Relaxed structures from a DFT study of Cu at the Σ3 (111)[1-10] symmetric tilt grain boundary in bcc Mo

They can include metastable forms and reference structures, such as a clean host or a free molecule. Learned potentials proposed many of the starting structures, and made any amorphous part.

A periodic cell (1 Cu and 120 Mo atoms), relaxed in r2SCAN with the first 20 atoms held:
121
Lattice="8.9117 0 0 4.4559 7.7178 0 0 0 27.8113" pbc="T T T"
Mo 3.343 1.931 0.007
Mo 7.799 1.931 0.007
Mo 5.571 5.79 0.007
Mo 10.027 5.79 0.007
Mo 1.059 0.777 1.217
Mo 5.514 0.777 1.217
Mo 3.287 4.636 1.217
Mo 7.742 4.636 1.217
Mo 5.517 3.34 1.918
Mo 9.973 3.34 1.918
Mo 7.745 7.199 1.918
Mo 12.201 7.199 1.918
Mo 5.622 3.091 25.906
Mo 10.078 3.091 25.906
Mo 7.85 6.95 25.906
Mo 12.306 6.95 25.906
Mo 1.17 0.511 26.603
Mo 5.626 0.511 26.603
Mo 3.398 4.37 26.603
Mo 7.854 4.37 26.603
Mo 3.287 2.059 2.842
Mo 7.743 2.059 2.842
Mo 5.515 5.917 2.842
Mo 9.97 5.917 2.839
Mo 1.065 0.762 3.774
Mo 5.52 0.762 3.775
Mo 3.292 4.62 3.774
Mo 7.748 4.62 3.775
Mo 9.974 3.34 4.649
Mo 7.749 7.195 4.649
Mo 12.2 7.195 4.649
Mo 5.518 3.337 4.652
Mo 9.976 5.903 5.549
Mo 3.293 2.046 5.55
Mo 7.746 2.046 5.55
Mo 5.519 5.902 5.55
Mo 1.066 0.755 6.455
Mo 5.522 0.756 6.469
Mo 3.295 4.614 6.469
Mo 7.748 4.614 6.469
Mo 5.524 3.325 7.375
Mo 9.979 3.333 7.368
Mo 7.758 7.181 7.366
Mo 12.2 7.181 7.366
Mo 3.302 2.041 8.277
Mo 7.747 2.041 8.276
Mo 5.524 5.889 8.278
Mo 9.981 5.895 8.277
Mo 1.069 0.747 9.111
Mo 5.526 0.74 9.194
Mo 3.294 4.606 9.194
Mo 7.758 4.607 9.194
Mo 5.53 3.308 10.082
Mo 9.985 3.343 10.065
Mo 7.783 7.155 10.059
Mo 12.186 7.154 10.062
Mo 3.312 2.035 10.981
Mo 7.746 2.034 10.981
Mo 5.528 5.865 10.982
Mo 9.988 5.877 11.037
Mo 1.073 0.739 11.618
Mo 5.534 0.729 11.951
Mo 3.31 4.582 11.954
Mo 7.756 4.581 11.951
Mo 5.534 3.292 12.68
Mo 9.989 3.274 12.693
Mo 7.75 7.162 12.653
Mo 12.234 7.165 12.668
Cu 1.106 0.634 13.911
Mo 3.382 1.955 13.912
Mo 7.751 1.959 13.904
Mo 5.57 5.73 13.923
Mo 10.025 5.79 13.913
Mo 5.601 3.133 15.142
Mo 7.814 7.002 15.132
Mo 12.304 7.001 15.147
Mo 10.06 3.118 15.171
Mo 5.605 0.566 15.869
Mo 3.38 4.417 15.873
Mo 7.829 4.416 15.871
Mo 1.155 0.547 16.205
Mo 3.397 1.84 16.842
Mo 7.822 1.842 16.841
Mo 5.611 5.68 16.842
Mo 10.063 5.7 16.786
Mo 5.609 3.123 17.74
Mo 10.066 3.152 17.764
Mo 7.866 6.964 17.758
Mo 12.267 6.965 17.76
Mo 5.614 0.537 18.628
Mo 3.381 4.403 18.629
Mo 7.846 4.403 18.629
Mo 1.158 0.54 18.712
Mo 3.393 1.83 19.546
Mo 7.837 1.83 19.545
Mo 5.615 5.678 19.545
Mo 10.071 5.686 19.545
Mo 5.616 3.108 20.448
Mo 10.072 3.115 20.457
Mo 7.851 6.963 20.455
Mo 12.293 6.962 20.456
Mo 1.162 0.53 21.367
Mo 5.618 0.531 21.353
Mo 3.392 4.388 21.353
Mo 7.845 4.388 21.353
Mo 3.394 1.809 22.271
Mo 7.846 1.809 22.271
Mo 5.62 5.666 22.272
Mo 10.076 5.668 22.273
Mo 5.622 3.092 23.17
Mo 10.078 3.096 23.173
Mo 7.852 6.95 23.174
Mo 12.303 6.95 23.174
Mo 1.165 0.525 24.049
Mo 5.621 0.525 24.048
Mo 3.393 4.383 24.048
Mo 7.849 4.383 24.048
Mo 3.397 1.798 24.98
Mo 7.853 1.798 24.98
Mo 5.625 5.656 24.981
Mo 10.081 5.657 24.983

A periodic cell (1 Cu and 119 Mo atoms), relaxed in r2SCAN with the first 20 atoms held:
120
Lattice="8.9117 0 0 4.4559 7.7178 0 0 0 27.8113" pbc="T T T"
Mo 3.343 1.931 0.007
Mo 7.799 1.931 0.007
Mo 5.571 5.79 0.007
Mo 10.027 5.79 0.007
Mo 1.059 0.777 1.217
Mo 5.514 0.777 1.217
Mo 3.287 4.636 1.217
Mo 7.742 4.636 1.217
Mo 5.517 3.34 1.918
Mo 9.973 3.34 1.918
Mo 7.745 7.199 1.918
Mo 12.201 7.199 1.918
Mo 5.622 3.091 25.906
Mo 10.078 3.091 25.906
Mo 7.85 6.95 25.906
Mo 12.306 6.95 25.906
Mo 1.17 0.511 26.603
Mo 5.626 0.511 26.603
Mo 3.398 4.37 26.603
Mo 7.854 4.37 26.603
Mo 3.284 2.065 2.865
Mo 7.74 2.064 2.865
Mo 5.512 5.924 2.865
Mo 9.968 5.923 2.867
Mo 1.06 0.772 3.797
Mo 5.515 0.771 3.795
Mo 3.287 4.632 3.794
Mo 7.744 4.632 3.794
Mo 5.511 3.352 4.69
Mo 9.967 3.353 4.695
Mo 7.739 7.211 4.695
Mo 12.195 7.211 4.695
Mo 3.282 2.064 5.596
Mo 7.739 2.065 5.595
Mo 5.51 5.922 5.598
Mo 9.967 5.923 5.598
Mo 1.054 0.778 6.518
Mo 5.511 0.775 6.521
Mo 3.28 4.639 6.52
Mo 7.74 4.639 6.52
Mo 9.965 3.348 7.431
Mo 5.51 3.351 7.409
Mo 7.736 7.214 7.429
Mo 12.196 7.215 7.431
Mo 3.274 2.062 8.35
Mo 5.51 5.935 8.347
Mo 7.745 2.063 8.35
Mo 9.965 5.926 8.36
Mo 3.285 4.639 9.249
Mo 7.731 4.64 9.249
Mo 1.054 0.779 9.285
Mo 5.507 0.784 9.251
Mo 5.511 3.351 10.063
Mo 9.967 3.343 10.156
Mo 7.729 7.205 10.153
Mo 12.204 7.204 10.154
Mo 3.323 2.097 11.107
Mo 7.696 2.094 11.101
Mo 5.507 5.871 11.119
Mo 9.963 5.925 11.06
Mo 1.059 0.774 12.054
Mo 5.509 0.766 12.051
Mo 3.298 4.635 12.095
Mo 7.726 4.638 12.088
Cu 5.511 3.32 12.529
Mo 9.963 3.367 12.693
Mo 7.747 7.209 12.698
Mo 12.178 7.209 12.697
Mo 3.367 1.933 13.924
Mo 7.795 1.924 13.919
Mo 5.572 5.738 13.945
Mo 10.025 5.788 13.943
Mo 5.618 3.109 14.949
Mo 10.096 3.061 15.102
Mo 7.835 6.923 15.106
Mo 12.34 6.915 15.103
Mo 1.169 0.515 15.829
Mo 5.629 0.544 15.758
Mo 3.413 4.356 15.819
Mo 7.835 4.351 15.795
Mo 3.42 1.789 16.732
Mo 7.842 1.792 16.724
Mo 10.087 5.648 16.747
Mo 5.632 5.635 16.75
Mo 5.628 3.079 17.653
Mo 10.081 3.083 17.684
Mo 7.86 6.942 17.678
Mo 12.307 6.944 17.68
Mo 1.174 0.507 18.569
Mo 5.632 0.509 18.568
Mo 3.407 4.356 18.572
Mo 7.855 4.355 18.57
Mo 3.404 1.794 19.471
Mo 7.854 1.795 19.47
Mo 5.63 5.649 19.472
Mo 10.085 5.652 19.472
Mo 5.629 3.079 20.391
Mo 10.085 3.079 20.396
Mo 7.857 6.936 20.394
Mo 12.314 6.936 20.396
Mo 1.173 0.505 21.307
Mo 5.628 0.505 21.303
Mo 3.4 4.365 21.306
Mo 7.857 4.366 21.305
Mo 3.402 1.789 22.227
Mo 7.856 1.789 22.226
Mo 5.629 5.648 22.228
Mo 10.085 5.649 22.227
Mo 5.629 3.077 23.132
Mo 10.084 3.078 23.134
Mo 7.857 6.937 23.132
Mo 12.312 6.937 23.133
Mo 1.17 0.514 24.026
Mo 5.626 0.514 24.027
Mo 3.398 4.373 24.027
Mo 7.854 4.372 24.027
Mo 3.4 1.792 24.959
Mo 7.856 1.792 24.959
Mo 5.628 5.651 24.958
Mo 10.083 5.651 24.959

A periodic cell (1 Cu and 119 Mo atoms), relaxed in r2SCAN with the first 20 atoms held:
120
Lattice="8.9117 0 0 4.4559 7.7178 0 0 0 27.8113" pbc="T T T"
Mo 3.343 1.931 0.007
Mo 7.799 1.931 0.007
Mo 5.571 5.79 0.007
Mo 10.027 5.79 0.007
Mo 1.059 0.777 1.217
Mo 5.514 0.777 1.217
Mo 3.287 4.636 1.217
Mo 7.742 4.636 1.217
Mo 5.517 3.34 1.918
Mo 9.973 3.34 1.918
Mo 7.745 7.199 1.918
Mo 12.201 7.199 1.918
Mo 5.622 3.091 25.906
Mo 10.078 3.091 25.906
Mo 7.85 6.95 25.906
Mo 12.306 6.95 25.906
Mo 1.17 0.511 26.603
Mo 5.626 0.511 26.603
Mo 3.398 4.37 26.603
Mo 7.854 4.37 26.603
Mo 3.284 2.064 2.864
Mo 7.74 2.064 2.864
Mo 5.512 5.924 2.864
Mo 9.968 5.923 2.864
Mo 1.06 0.771 3.797
Mo 5.515 0.771 3.796
Mo 3.288 4.63 3.795
Mo 7.743 4.631 3.796
Mo 5.512 3.351 4.692
Mo 9.968 3.351 4.691
Mo 7.74 7.209 4.69
Mo 12.196 7.21 4.69
Mo 3.283 2.063 5.595
Mo 7.739 2.063 5.594
Mo 5.51 5.92 5.597
Mo 9.967 5.921 5.595
Mo 1.055 0.776 6.516
Mo 5.511 0.775 6.516
Mo 3.282 4.635 6.519
Mo 7.74 4.635 6.518
Mo 5.511 3.349 7.431
Mo 9.966 3.35 7.428
Mo 7.739 7.21 7.425
Mo 12.194 7.21 7.427
Mo 3.284 2.067 8.351
Mo 7.736 2.067 8.35
Mo 5.51 5.921 8.351
Mo 9.966 5.924 8.35
Mo 5.507 0.786 9.25
Mo 1.054 0.775 9.254
Mo 3.287 4.636 9.255
Mo 7.729 4.638 9.253
Mo 9.968 3.347 10.145
Mo 7.738 7.199 10.14
Mo 12.196 7.197 10.143
Mo 5.511 3.346 10.169
Mo 3.29 2.079 11.085
Mo 7.727 2.075 11.074
Mo 5.506 5.907 11.101
Mo 9.964 5.925 11.074
Mo 1.059 0.766 11.994
Mo 5.51 0.787 11.999
Mo 7.714 4.62 12.038
Mo 3.315 4.614 12.059
Mo 9.952 3.336 12.713
Mo 7.734 7.229 12.718
Mo 12.19 7.239 12.719
Mo 5.523 3.316 12.875
Mo 3.362 1.946 13.897
Mo 7.759 1.952 13.882
Mo 5.565 5.787 13.905
Mo 10.024 5.784 13.879
Mo 10.087 3.086 15.123
Mo 7.865 6.922 15.128
Mo 12.304 6.922 15.126
Cu 5.61 3.089 15.295
Mo 5.632 0.515 15.726
Mo 7.852 4.356 15.743
Mo 1.171 0.514 15.768
Mo 3.392 4.367 15.767
Mo 3.448 1.813 16.714
Mo 7.807 1.816 16.705
Mo 5.63 5.601 16.723
Mo 10.084 5.649 16.763
Mo 10.078 3.077 17.669
Mo 7.849 6.946 17.667
Mo 12.313 6.95 17.669
Mo 5.627 3.08 17.76
Mo 1.171 0.508 18.538
Mo 5.63 0.509 18.573
Mo 3.401 4.359 18.573
Mo 7.855 4.358 18.574
Mo 3.391 1.791 19.474
Mo 7.864 1.791 19.476
Mo 5.627 5.661 19.472
Mo 10.083 5.653 19.462
Mo 5.627 3.08 20.414
Mo 10.084 3.076 20.393
Mo 7.851 6.94 20.39
Mo 12.315 6.939 20.392
Mo 1.172 0.505 21.304
Mo 5.627 0.505 21.302
Mo 3.397 4.369 21.302
Mo 7.857 4.369 21.302
Mo 3.4 1.791 22.225
Mo 7.855 1.791 22.224
Mo 5.628 5.65 22.226
Mo 10.083 5.651 22.223
Mo 5.628 3.078 23.133
Mo 10.083 3.079 23.127
Mo 7.856 6.938 23.127
Mo 12.311 6.938 23.127
Mo 1.169 0.515 24.026
Mo 5.625 0.513 24.028
Mo 3.395 4.374 24.029
Mo 7.854 4.374 24.029
Mo 3.399 1.792 24.958
Mo 7.856 1.792 24.958
Mo 5.627 5.652 24.957
Mo 10.083 5.651 24.956

A periodic cell (1 Cu and 119 Mo atoms), relaxed in r2SCAN with the first 20 atoms held:
120
Lattice="8.9117 0 0 4.4559 7.7178 0 0 0 27.8113" pbc="T T T"
Mo 3.343 1.931 0.007
Mo 7.799 1.931 0.007
Mo 5.571 5.79 0.007
Mo 10.027 5.79 0.007
Mo 1.059 0.777 1.217
Mo 5.514 0.777 1.217
Mo 3.287 4.636 1.217
Mo 7.742 4.636 1.217
Mo 5.517 3.34 1.918
Mo 9.973 3.34 1.918
Mo 7.745 7.199 1.918
Mo 12.201 7.199 1.918
Mo 5.622 3.091 25.906
Mo 10.078 3.091 25.906
Mo 7.85 6.95 25.906
Mo 12.306 6.95 25.906
Mo 1.17 0.511 26.603
Mo 5.626 0.511 26.603
Mo 3.398 4.37 26.603
Mo 7.854 4.37 26.603
Mo 3.287 2.064 2.858
Mo 7.739 2.064 2.858
Mo 5.513 5.921 2.859
Mo 9.969 5.921 2.864
Mo 1.06 0.769 3.789
Mo 5.517 0.768 3.792
Mo 3.288 4.628 3.792
Mo 7.745 4.628 3.792
Mo 5.514 3.347 4.683
Mo 9.969 3.343 4.683
Mo 7.738 7.209 4.684
Mo 12.201 7.208 4.684
Mo 3.287 2.058 5.588
Mo 7.739 2.058 5.589
Mo 5.513 5.916 5.587
Mo 9.969 5.916 5.585
Mo 1.057 0.772 6.513
Mo 5.514 0.766 6.507
Mo 3.281 4.632 6.507
Mo 7.746 4.632 6.507
Mo 5.514 3.343 7.417
Mo 9.97 3.348 7.411
Mo 7.745 7.199 7.412
Mo 12.194 7.198 7.412
Mo 3.291 2.059 8.33
Mo 7.736 2.059 8.329
Mo 5.514 5.911 8.329
Mo 9.968 5.92 8.356
Mo 1.056 0.77 9.207
Mo 5.514 0.764 9.245
Mo 3.28 4.628 9.242
Mo 7.746 4.628 9.243
Mo 5.517 3.33 10.109
Mo 9.97 3.301 10.129
Mo 7.71 7.211 10.134
Mo 12.232 7.211 10.131
Mo 3.3 2.063 11.067
Mo 7.73 2.061 11.072
Mo 5.514 5.886 11.061
Mo 9.968 5.917 11.087
Mo 5.521 0.737 11.988
Cu 1.062 0.763 11.976
Mo 3.281 4.615 11.966
Mo 7.758 4.615 11.977
Mo 5.511 3.331 12.717
Mo 9.978 3.334 12.7
Mo 7.728 7.185 12.69
Mo 12.215 7.177 12.689
Mo 3.309 1.913 13.859
Mo 7.834 1.907 13.863
Mo 5.568 5.797 13.863
Mo 10.025 5.782 13.924
Mo 5.629 3.08 15.139
Mo 10.076 3.11 15.13
Mo 7.859 6.947 15.108
Mo 12.294 6.948 15.113
Mo 1.167 0.521 15.819
Mo 5.621 0.53 15.839
Mo 3.4 4.38 15.827
Mo 7.843 4.381 15.832
Mo 5.623 5.663 16.748
Mo 3.395 1.804 16.751
Mo 7.856 1.802 16.756
Mo 10.081 5.665 16.755
Mo 5.622 3.096 17.705
Mo 10.078 3.099 17.695
Mo 7.851 6.952 17.692
Mo 12.304 6.952 17.692
Mo 1.17 0.514 18.571
Mo 5.625 0.517 18.58
Mo 3.399 4.374 18.581
Mo 7.852 4.375 18.581
Mo 3.397 1.803 19.489
Mo 7.854 1.803 19.489
Mo 5.625 5.663 19.489
Mo 10.082 5.662 19.491
Mo 5.625 3.087 20.408
Mo 10.081 3.085 20.407
Mo 7.852 6.947 20.405
Mo 12.311 6.947 20.405
Mo 1.17 0.512 21.315
Mo 5.625 0.514 21.316
Mo 3.399 4.372 21.315
Mo 7.853 4.372 21.316
Mo 3.397 1.795 22.236
Mo 7.855 1.795 22.236
Mo 5.626 5.655 22.236
Mo 10.082 5.655 22.234
Mo 5.627 3.082 23.141
Mo 10.083 3.083 23.14
Mo 7.855 6.941 23.141
Mo 12.31 6.94 23.141
Mo 1.168 0.518 24.03
Mo 5.624 0.517 24.03
Mo 3.396 4.376 24.029
Mo 7.853 4.376 24.029
Mo 3.399 1.794 24.963
Mo 7.855 1.794 24.963
Mo 5.627 5.653 24.963
Mo 10.083 5.653 24.963

A periodic cell (1 Cu and 119 Mo atoms), relaxed in r2SCAN with the first 20 atoms held:
120
Lattice="8.9117 0 0 4.4559 7.7178 0 0 0 27.8113" pbc="T T T"
Mo 3.343 1.931 0.007
Mo 7.799 1.931 0.007
Mo 5.571 5.79 0.007
Mo 10.027 5.79 0.007
Mo 1.059 0.777 1.217
Mo 5.514 0.777 1.217
Mo 3.287 4.636 1.217
Mo 7.742 4.636 1.217
Mo 5.517 3.34 1.918
Mo 9.973 3.34 1.918
Mo 7.745 7.199 1.918
Mo 12.201 7.199 1.918
Mo 5.622 3.091 25.906
Mo 10.078 3.091 25.906
Mo 7.85 6.95 25.906
Mo 12.306 6.95 25.906
Mo 1.17 0.511 26.603
Mo 5.626 0.511 26.603
Mo 3.398 4.37 26.603
Mo 7.854 4.37 26.603
Mo 3.286 2.063 2.859
Mo 7.742 2.062 2.859
Mo 5.514 5.921 2.86
Mo 9.97 5.921 2.859
Mo 1.062 0.768 3.792
Mo 5.518 0.768 3.793
Mo 3.29 4.627 3.793
Mo 7.746 4.627 3.793
Mo 5.516 3.347 4.681
Mo 9.971 3.347 4.681
Mo 7.744 7.205 4.682
Mo 12.199 7.206 4.682
Mo 3.287 2.056 5.586
Mo 7.744 2.056 5.586
Mo 5.516 5.916 5.586
Mo 9.972 5.915 5.587
Mo 1.061 0.77 6.507
Mo 5.517 0.771 6.506
Mo 3.289 4.628 6.506
Mo 7.744 4.628 6.506
Mo 5.517 3.342 7.414
Mo 9.973 3.34 7.417
Mo 7.744 7.202 7.415
Mo 12.203 7.202 7.416
Mo 3.289 2.057 8.333
Mo 7.746 2.056 8.333
Mo 5.517 5.916 8.333
Mo 9.973 5.916 8.33
Mo 5.518 0.768 9.242
Mo 3.291 4.625 9.243
Mo 7.744 4.626 9.241
Mo 1.062 0.768 9.252
Mo 5.521 3.332 10.117
Mo 9.976 3.334 10.13
Mo 7.751 7.19 10.128
Mo 12.201 7.191 10.13
Mo 3.291 2.05 11.071
Mo 7.747 2.051 11.072
Mo 5.519 5.915 11.068
Mo 9.976 5.911 11.068
Mo 1.065 0.759 12.005
Mo 5.523 0.764 11.995
Mo 3.3 4.612 11.985
Mo 7.746 4.612 11.989
Mo 5.517 3.344 12.681
Mo 9.978 3.341 12.713
Mo 7.762 7.181 12.693
Mo 12.194 7.18 12.704
Mo 10.025 5.79 13.902
Mo 3.317 1.914 13.964
Mo 7.811 1.922 13.959
Mo 5.571 5.83 13.968
Mo 5.619 3.094 15.103
Mo 10.067 3.091 15.131
Mo 7.854 6.964 15.123
Mo 12.3 6.976 15.13
Cu 1.167 0.528 15.841
Mo 3.378 4.4 15.836
Mo 7.854 4.399 15.845
Mo 5.617 0.524 15.857
Mo 10.081 5.663 16.737
Mo 3.413 1.816 16.757
Mo 7.829 1.819 16.761
Mo 5.623 5.652 16.75
Mo 5.62 3.103 17.713
Mo 10.077 3.061 17.688
Mo 7.82 6.972 17.693
Mo 12.336 6.973 17.692
Mo 1.17 0.517 18.614
Mo 5.624 0.515 18.581
Mo 3.393 4.38 18.579
Mo 7.856 4.381 18.58
Mo 3.401 1.809 19.492
Mo 7.848 1.809 19.492
Mo 5.624 5.66 19.493
Mo 10.081 5.663 19.466
Mo 5.625 3.09 20.406
Mo 10.08 3.094 20.41
Mo 7.857 6.946 20.411
Mo 12.304 6.946 20.411
Mo 1.17 0.515 21.308
Mo 5.625 0.511 21.315
Mo 3.393 4.376 21.315
Mo 7.857 4.376 21.315
Mo 3.399 1.798 22.233
Mo 7.853 1.798 22.233
Mo 5.626 5.655 22.234
Mo 10.082 5.656 22.237
Mo 5.626 3.084 23.139
Mo 10.082 3.08 23.139
Mo 7.851 6.944 23.139
Mo 12.313 6.944 23.139
Mo 1.168 0.518 24.034
Mo 5.624 0.518 24.03
Mo 3.396 4.377 24.031
Mo 7.852 4.377 24.03
Mo 3.4 1.795 24.964
Mo 7.853 1.795 24.964
Mo 5.627 5.652 24.963
Mo 10.083 5.652 24.959

A periodic cell (1 Cu and 119 Mo atoms), relaxed in r2SCAN with the first 20 atoms held:
120
Lattice="8.9117 0 0 4.4559 7.7178 0 0 0 27.8113" pbc="T T T"
Mo 3.343 1.931 0.007
Mo 7.799 1.931 0.007
Mo 5.571 5.79 0.007
Mo 10.027 5.79 0.007
Mo 1.059 0.777 1.217
Mo 5.514 0.777 1.217
Mo 3.287 4.636 1.217
Mo 7.742 4.636 1.217
Mo 5.517 3.34 1.918
Mo 9.973 3.34 1.918
Mo 7.745 7.199 1.918
Mo 12.201 7.199 1.918
Mo 5.622 3.091 25.906
Mo 10.078 3.091 25.906
Mo 7.85 6.95 25.906
Mo 12.306 6.95 25.906
Mo 1.17 0.511 26.603
Mo 5.626 0.511 26.603
Mo 3.398 4.37 26.603
Mo 7.854 4.37 26.603
Mo 3.284 2.065 2.864
Mo 7.74 2.064 2.862
Mo 5.512 5.925 2.864
Mo 9.969 5.925 2.864
Mo 1.06 0.774 3.793
Mo 5.515 0.773 3.793
Mo 3.288 4.633 3.793
Mo 7.743 4.634 3.794
Mo 5.513 3.354 4.686
Mo 9.967 3.354 4.686
Mo 7.74 7.211 4.687
Mo 12.196 7.213 4.688
Mo 3.283 2.067 5.591
Mo 7.739 2.065 5.59
Mo 5.509 5.925 5.59
Mo 9.969 5.925 5.59
Mo 1.059 0.783 6.511
Mo 5.508 0.783 6.511
Mo 3.284 4.635 6.511
Mo 7.739 4.639 6.512
Mo 5.514 3.357 7.42
Mo 9.964 3.357 7.42
Mo 7.738 7.212 7.415
Mo 12.194 7.213 7.427
Mo 3.282 2.07 8.337
Mo 7.739 2.066 8.336
Mo 5.506 5.933 8.335
Mo 9.97 5.932 8.336
Mo 1.06 0.789 9.248
Mo 5.501 0.789 9.248
Mo 3.281 4.634 9.247
Mo 7.737 4.643 9.244
Mo 5.519 3.354 10.133
Mo 9.961 3.354 10.135
Mo 7.74 7.199 10.134
Mo 12.194 7.21 10.149
Mo 3.28 2.074 11.089
Mo 7.735 2.065 11.063
Mo 5.495 5.939 11.065
Mo 9.976 5.938 11.064
Mo 1.077 0.79 12.031
Mo 5.487 0.792 12.034
Mo 3.283 4.625 12.033
Mo 7.743 4.634 12.007
Mo 5.528 3.368 12.692
Mo 9.94 3.368 12.709
Mo 7.736 7.194 12.669
Mo 12.19 7.22 12.707
Cu 3.36 1.948 13.908
Mo 7.798 1.92 13.901
Mo 5.563 5.789 13.921
Mo 10.035 5.79 13.914
Mo 5.651 3.079 15.135
Mo 7.859 6.897 15.11
Mo 12.317 6.921 15.114
Mo 10.068 3.082 15.152
Mo 1.193 0.515 15.789
Mo 5.618 0.51 15.789
Mo 3.402 4.334 15.787
Mo 7.857 4.367 15.818
Mo 3.405 1.781 16.732
Mo 7.861 1.767 16.757
Mo 5.623 5.645 16.76
Mo 10.1 5.648 16.76
Mo 5.636 3.082 17.691
Mo 10.077 3.082 17.69
Mo 7.857 6.929 17.686
Mo 12.314 6.936 17.673
Mo 1.184 0.502 18.575
Mo 5.625 0.502 18.575
Mo 3.404 4.347 18.576
Mo 7.86 4.357 18.579
Mo 3.403 1.789 19.484
Mo 7.859 1.784 19.487
Mo 5.627 5.651 19.485
Mo 10.091 5.651 19.486
Mo 5.633 3.076 20.404
Mo 10.084 3.076 20.405
Mo 7.858 6.93 20.402
Mo 12.314 6.932 20.395
Mo 1.177 0.505 21.311
Mo 5.626 0.505 21.311
Mo 3.402 4.358 21.31
Mo 7.858 4.362 21.31
Mo 3.402 1.786 22.231
Mo 7.857 1.785 22.233
Mo 5.629 5.647 22.232
Mo 10.087 5.647 22.233
Mo 5.63 3.076 23.136
Mo 10.085 3.076 23.136
Mo 7.857 6.934 23.136
Mo 12.314 6.934 23.134
Mo 1.17 0.512 24.029
Mo 5.626 0.512 24.03
Mo 3.399 4.371 24.03
Mo 7.854 4.371 24.029
Mo 3.4 1.791 24.959
Mo 7.856 1.79 24.959
Mo 5.628 5.65 24.959
Mo 10.085 5.65 24.959

A slab (1 Cu and 120 Mo atoms), relaxed in r2SCAN with the first 20 atoms held:
121
Lattice="8.9117 0 0 4.4559 7.7178 0 0 0 39.11" pbc="T T F"
Mo 5.629 3.098 18.113
Mo 10.085 3.098 18.113
Mo 7.857 6.957 18.113
Mo 12.313 6.957 18.113
Mo 1.177 0.522 18.783
Mo 5.633 0.522 18.783
Mo 3.405 4.381 18.783
Mo 7.861 4.381 18.783
Mo 3.335 1.945 20.019
Mo 7.791 1.945 20.019
Mo 5.563 5.804 20.019
Mo 10.019 5.804 20.019
Mo 1.04 0.786 21.205
Mo 5.496 0.786 21.205
Mo 3.268 4.644 21.205
Mo 7.724 4.644 21.205
Mo 5.498 3.351 21.928
Mo 9.954 3.351 21.928
Mo 7.726 7.21 21.928
Mo 12.182 7.21 21.928
Mo 3.408 1.814 6.502
Mo 7.864 1.814 6.502
Mo 5.636 5.673 6.502
Mo 10.092 5.673 6.502
Mo 5.636 3.105 7.222
Mo 10.092 3.105 7.222
Mo 7.864 6.964 7.222
Mo 12.32 6.964 7.222
Mo 1.18 0.53 7.932
Mo 5.636 0.53 7.932
Mo 3.408 4.389 7.932
Mo 7.864 4.389 7.932
Mo 3.408 1.818 8.953
Mo 7.864 1.817 8.953
Mo 5.636 5.676 8.953
Mo 10.092 5.676 8.953
Mo 5.636 3.102 9.841
Mo 10.092 3.102 9.841
Mo 7.864 6.961 9.841
Mo 12.32 6.961 9.841
Mo 1.18 0.53 10.788
Mo 5.636 0.53 10.788
Mo 3.408 4.389 10.788
Mo 7.864 4.389 10.788
Mo 3.408 1.816 11.69
Mo 7.864 1.816 11.69
Mo 5.636 5.675 11.69
Mo 10.092 5.675 11.69
Mo 5.636 3.099 12.614
Mo 10.092 3.099 12.614
Mo 7.864 6.957 12.614
Mo 12.32 6.957 12.614
Mo 1.18 0.524 13.51
Mo 5.636 0.524 13.51
Mo 3.408 4.383 13.509
Mo 7.864 4.383 13.51
Mo 3.408 1.808 14.42
Mo 7.864 1.808 14.42
Mo 5.636 5.667 14.42
Mo 10.092 5.667 14.42
Mo 5.636 3.095 15.32
Mo 10.092 3.095 15.32
Mo 7.864 6.954 15.32
Mo 12.32 6.954 15.32
Mo 1.177 0.528 16.22
Mo 5.632 0.528 16.22
Mo 3.405 4.387 16.22
Mo 7.86 4.387 16.22
Mo 3.407 1.804 17.154
Mo 7.863 1.804 17.153
Mo 5.635 5.663 17.153
Mo 10.091 5.663 17.153
Mo 3.266 2.073 22.866
Mo 7.722 2.074 22.867
Mo 5.495 5.933 22.867
Mo 9.95 5.933 22.867
Mo 1.041 0.78 23.797
Mo 5.5 0.78 23.797
Mo 3.271 4.643 23.797
Mo 7.726 4.641 23.798
Mo 5.495 3.359 24.686
Mo 9.951 3.359 24.686
Mo 7.723 7.218 24.686
Mo 12.179 7.219 24.688
Mo 3.268 2.071 25.583
Mo 7.723 2.073 25.587
Mo 5.497 5.928 25.587
Mo 9.95 5.928 25.587
Mo 1.04 0.783 26.501
Mo 5.497 0.783 26.501
Mo 3.269 4.644 26.5
Mo 7.724 4.643 26.495
Mo 5.495 3.356 27.414
Mo 9.954 3.356 27.414
Mo 7.725 7.217 27.413
Mo 12.181 7.216 27.407
Mo 3.269 2.072 28.306
Mo 7.725 2.07 28.331
Mo 5.495 5.932 28.331
Mo 9.955 5.932 28.331
Mo 1.026 0.773 29.249
Mo 5.513 0.773 29.249
Mo 7.725 4.642 29.251
Mo 3.269 4.66 29.25
Mo 5.496 3.355 30.16
Mo 9.954 3.355 30.16
Mo 7.725 7.216 30.16
Mo 12.181 7.214 30.179
Mo 3.27 2.066 31.018
Mo 7.726 2.06 31.167
Mo 5.495 5.927 31.168
Mo 9.957 5.926 31.168
Mo 1.063 0.795 31.915
Mo 5.477 0.795 31.915
Mo 3.27 4.617 31.915
Mo 7.726 4.64 31.884
Mo 5.527 3.368 32.638
Mo 9.925 3.368 32.638
Mo 7.726 7.178 32.637
Mo 12.182 7.209 32.637
Cu 3.27 2.066 33.462
